Relaxed crystal structures

Sc4TeS2 (Cmcm), relaxed in r2SCAN:
{"group": "Cmcm", "cell": {"a": 3.746, "b": 12.22, "c": 12.466}, "sites": [["Sc", "4a", 0, 0, 0], ["Sc", "4c", 0, 0.4223, 0.25], ["Sc", "8f", 0, 0.2658, 0.6158], ["Te", "4c", 0, 0.1035, 0.25], ["S", "8f", 0, 0.3656, 0.0588]]}

Y4HgS2 (Cmcm), relaxed in r2SCAN:
{"group": "Cmcm", "cell": {"a": 3.947, "b": 12.921, "c": 13.592}, "sites": [["Y", "4a", 0, 0, 0], ["Y", "4c", 0, 0.434, 0.25], ["Y", "8f", 0, 0.2689, 0.6182], ["Hg", "4c", 0, 0.1121, 0.25], ["S", "8f", 0, 0.365, 0.0588]]}

Sc4HgS2 (Cmcm), relaxed in r2SCAN:
{"group": "Cmcm", "cell": {"a": 3.686, "b": 12.133, "c": 12.66}, "sites": [["Sc", "4a", 0, 0, 0], ["Sc", "4c", 0, 0.4261, 0.25], ["Sc", "8f", 0, 0.2669, 0.6186], ["Hg", "4c", 0, 0.108, 0.25], ["S", "8f", 0, 0.3649, 0.0577]]}

Y4SnS2 (Cmcm), relaxed in r2SCAN:
{"group": "Cmcm", "cell": {"a": 4.095, "b": 12.873, "c": 13.306}, "sites": [["Y", "4a", 0, 0, 0], ["Y", "4c", 0, 0.4354, 0.25], ["Y", "8f", 0, 0.2663, 0.6177], ["Sn", "4c", 0, 0.11, 0.25], ["S", "8f", 0, 0.3668, 0.0585]]}

Y4TeS2 (Cmcm), relaxed in r2SCAN:
{"group": "Cmcm", "cell": {"a": 3.954, "b": 12.98, "c": 13.493}, "sites": [["Y", "4a", 0, 0, 0], ["Y", "4c", 0, 0.4254, 0.25], ["Y", "8f", 0, 0.2701, 0.6149], ["Te", "4c", 0, 0.1048, 0.25], ["S", "8f", 0, 0.3653, 0.0608]]}

Y4InS2 (Cmcm), relaxed in r2SCAN:
{"group": "Cmcm", "cell": {"a": 3.954, "b": 13.162, "c": 13.533}, "sites": [["Y", "4a", 0, 0, 0], ["Y", "4c", 0, 0.4269, 0.25], ["Y", "8f", 0, 0.2659, 0.6158], ["In", "4c", 0, 0.1079, 0.25], ["S", "8f", 0, 0.3662, 0.058]]}

Y4BeS2 (Cmcm), relaxed in r2SCAN:
{"group": "Cmcm", "cell": {"a": 3.877, "b": 12.711, "c": 13.376}, "sites": [["Y", "4a", 0, 0, 0], ["Y", "4c", 0, 0.4495, 0.25], ["Y", "8f", 0, 0.2752, 0.6232], ["Be", "4c", 0, 0.1127, 0.25], ["S", "8f", 0, 0.3635, 0.0616]]}

Sc4SeS2 (Cmcm), relaxed in r2SCAN:
{"group": "Cmcm", "cell": {"a": 3.624, "b": 12.017, "c": 12.325}, "sites": [["Sc", "4a", 0, 0, 0], ["Sc", "4c", 0, 0.4335, 0.25], ["Sc", "8f", 0, 0.2737, 0.6204], ["Se", "4c", 0, 0.1026, 0.25], ["S", "8f", 0, 0.3634, 0.0614]]}

Sc4TeS2 (Pnma), no spin, relaxed in r2SCAN:
{"group": "Pnma", "cell": {"a": 12.639, "b": 3.741, "c": 12.118}, "sites": [["Sc", "4c", 0.0234, 0.25, 0.2414], ["Sc", "4c", 0.1174, 0.25, 0.5152], ["Sc", "4c", 0.2522, 0.25, 0.8275], ["Sc", "4c", 0.3883, 0.25, 0.5161], ["Te", "4c", 0.2426, 0.25, 0.1419], ["S", "4c", 0.0611, 0.25, 0.8801], ["S", "4c", 0.4428, 0.25, 0.8854]]}

Y4HgS2 (Cmcm), relaxed in PBEsol:
{"group": "Cmcm", "cell": {"a": 3.898, "b": 12.745, "c": 13.444}, "sites": [["Y", "4a", 0, 0, 0], ["Y", "4c", 0, 0.4336, 0.25], ["Y", "8f", 0, 0.2689, 0.6166], ["Hg", "4c", 0, 0.112, 0.25], ["S", "8f", 0, 0.3652, 0.0597]]}
